Relaxed structures: Y3AlO

In Y3AlO, every Al atom was replaced by Sc, Ga or In. Each began in the structure of Y3AlO, and the atoms and the lattice relaxed within its symmetry.

Y3AlO (Pm-3m), relaxed in optB86b-vdW (VASP):
{"group": "Pm-3m", "cell": {"a": 4.698}, "sites": [["Al", "1a", 0, 0, 0], ["O", "1b", 0.5, 0.5, 0.5], ["Y", "3c", 0, 0.5, 0.5]]}

Y3AlO (Pm-3m), relaxed in MS2 (VASP):
{"group": "Pm-3m", "cell": {"a": 4.71}, "sites": [["Al", "1a", 0, 0, 0], ["O", "1b", 0.5, 0.5, 0.5], ["Y", "3c", 0, 0.5, 0.5]]}

Y3AlO (Pm-3m), relaxed in HISS (our DFT code):
{"group": "Pm-3m", "cell": {"a": 4.713}, "sites": [["Al", "1a", 0, 0, 0], ["O", "1b", 0.5, 0.5, 0.5], ["Y", "3c", 0, 0.5, 0.5]]}

Y3AlO (Pm-3m), relaxed in LDA (CP2K):
{"group": "Pm-3m", "cell": {"a": 4.62}, "sites": [["Al", "1a", 0, 0, 0], ["O", "1b", 0.5, 0.5, 0.5], ["Y", "3c", 0, 0.5, 0.5]]}

Y3ScO (Pm-3m), relaxed in optB86b-vdW (VASP):
{"group": "Pm-3m", "cell": {"a": 4.826}, "sites": [["O", "1b", 0.5, 0.5, 0.5], ["Sc", "1a", 0, 0, 0], ["Y", "3c", 0, 0.5, 0.5]]}

Y3ScO (Pm-3m), relaxed in BEEF-vdW (VASP):
{"group": "Pm-3m", "cell": {"a": 4.88}, "sites": [["O", "1b", 0.5, 0.5, 0.5], ["Sc", "1a", 0, 0, 0], ["Y", "3c", 0, 0.5, 0.5]]}

Y3ScO (Pm-3m), relaxed in MS2 (VASP):
{"group": "Pm-3m", "cell": {"a": 4.861}, "sites": [["O", "1b", 0.5, 0.5, 0.5], ["Sc", "1a", 0, 0, 0], ["Y", "3c", 0, 0.5, 0.5]]}

Y3ScO (Pm-3m), relaxed in HSE06 (our DFT code):
{"group": "Pm-3m", "cell": {"a": 4.884}, "sites": [["O", "1b", 0.5, 0.5, 0.5], ["Sc", "1a", 0, 0, 0], ["Y", "3c", 0, 0.5, 0.5]]}

Y3ScO (Pm-3m), relaxed in HISS (our DFT code):
{"group": "Pm-3m", "cell": {"a": 4.905}, "sites": [["O", "1b", 0.5, 0.5, 0.5], ["Sc", "1a", 0, 0, 0], ["Y", "3c", 0, 0.5, 0.5]]}

Y3GaO (Pm-3m), relaxed in optB86b-vdW (VASP):
{"group": "Pm-3m", "cell": {"a": 4.667}, "sites": [["Ga", "1a", 0, 0, 0], ["O", "1b", 0.5, 0.5, 0.5], ["Y", "3c", 0, 0.5, 0.5]]}

Y3GaO (Pm-3m), relaxed in BEEF-vdW (VASP):
{"group": "Pm-3m", "cell": {"a": 4.716}, "sites": [["Ga", "1a", 0, 0, 0], ["O", "1b", 0.5, 0.5, 0.5], ["Y", "3c", 0, 0.5, 0.5]]}

Y3GaO (Pm-3m), relaxed in MS2 (VASP):
{"group": "Pm-3m", "cell": {"a": 4.671}, "sites": [["Ga", "1a", 0, 0, 0], ["O", "1b", 0.5, 0.5, 0.5], ["Y", "3c", 0, 0.5, 0.5]]}

Y3GaO (Pm-3m), relaxed in HSE06 (our DFT code):
{"group": "Pm-3m", "cell": {"a": 4.685}, "sites": [["Ga", "1a", 0, 0, 0], ["O", "1b", 0.5, 0.5, 0.5], ["Y", "3c", 0, 0.5, 0.5]]}

Y3GaO (Pm-3m), relaxed in HISS (our DFT code):
{"group": "Pm-3m", "cell": {"a": 4.682}, "sites": [["Ga", "1a", 0, 0, 0], ["O", "1b", 0.5, 0.5, 0.5], ["Y", "3c", 0, 0.5, 0.5]]}

Y3GaO (Pm-3m), relaxed in LDA (CP2K):
{"group": "Pm-3m", "cell": {"a": 4.587}, "sites": [["Ga", "1a", 0, 0, 0], ["O", "1b", 0.5, 0.5, 0.5], ["Y", "3c", 0, 0.5, 0.5]]}

Y3InO (Pm-3m), relaxed in optB86b-vdW (VASP):
{"group": "Pm-3m", "cell": {"a": 4.744}, "sites": [["In", "1a", 0, 0, 0], ["O", "1b", 0.5, 0.5, 0.5], ["Y", "3c", 0, 0.5, 0.5]]}

Y3InO (Pm-3m), relaxed in BEEF-vdW (VASP):
{"group": "Pm-3m", "cell": {"a": 4.799}, "sites": [["In", "1a", 0, 0, 0], ["O", "1b", 0.5, 0.5, 0.5], ["Y", "3c", 0, 0.5, 0.5]]}

Y3InO (Pm-3m), relaxed in MS2 (VASP):
{"group": "Pm-3m", "cell": {"a": 4.755}, "sites": [["In", "1a", 0, 0, 0], ["O", "1b", 0.5, 0.5, 0.5], ["Y", "3c", 0, 0.5, 0.5]]}

Y3InO (Pm-3m), relaxed in HSE06 (our DFT code):
{"group": "Pm-3m", "cell": {"a": 4.766}, "sites": [["In", "1a", 0, 0, 0], ["O", "1b", 0.5, 0.5, 0.5], ["Y", "3c", 0, 0.5, 0.5]]}

Y3InO (Pm-3m), relaxed in HISS (our DFT code):
{"group": "Pm-3m", "cell": {"a": 4.765}, "sites": [["In", "1a", 0, 0, 0], ["O", "1b", 0.5, 0.5, 0.5], ["Y", "3c", 0, 0.5, 0.5]]}

Y3InO (Pm-3m), relaxed in LDA (CP2K):
{"group": "Pm-3m", "cell": {"a": 4.66}, "sites": [["In", "1a", 0, 0, 0], ["O", "1b", 0.5, 0.5, 0.5], ["Y", "3c", 0, 0.5, 0.5]]}

Y3InO (Pm-3m), held on the lattice of Y3AlO, relaxed in optB86b-vdW (VASP):
{"group": "Pm-3m", "cell": {"a": 4.698}, "sites": [["In", "1a", 0, 0, 0], ["O", "1b", 0.5, 0.5, 0.5], ["Y", "3c", 0, 0.5, 0.5]]}

Y3InO (Pm-3m), held on the lattice of Y3AlO, relaxed in BEEF-vdW (VASP):
{"group": "Pm-3m", "cell": {"a": 4.736}, "sites": [["In", "1a", 0, 0, 0], ["O", "1b", 0.5, 0.5, 0.5], ["Y", "3c", 0, 0.5, 0.5]]}

Y3InO (Pm-3m), held on the lattice of Y3AlO, relaxed in MS2 (VASP):
{"group": "Pm-3m", "cell": {"a": 4.71}, "sites": [["In", "1a", 0, 0, 0], ["O", "1b", 0.5, 0.5, 0.5], ["Y", "3c", 0, 0.5, 0.5]]}

Y3InO (Pm-3m), held on the lattice of Y3AlO, relaxed in HSE06 (our DFT code):
{"group": "Pm-3m", "cell": {"a": 4.713}, "sites": [["In", "1a", 0, 0, 0], ["O", "1b", 0.5, 0.5, 0.5], ["Y", "3c", 0, 0.5, 0.5]]}

Y3InO (Pm-3m), held on the lattice of Y3AlO, relaxed in HISS (our DFT code):
{"group": "Pm-3m", "cell": {"a": 4.713}, "sites": [["In", "1a", 0, 0, 0], ["O", "1b", 0.5, 0.5, 0.5], ["Y", "3c", 0, 0.5, 0.5]]}

Y3InO (Pm-3m), held on the lattice of Y3AlO, relaxed in LDA (CP2K):
{"group": "Pm-3m", "cell": {"a": 4.62}, "sites": [["In", "1a", 0, 0, 0], ["O", "1b", 0.5, 0.5, 0.5], ["Y", "3c", 0, 0.5, 0.5]]}
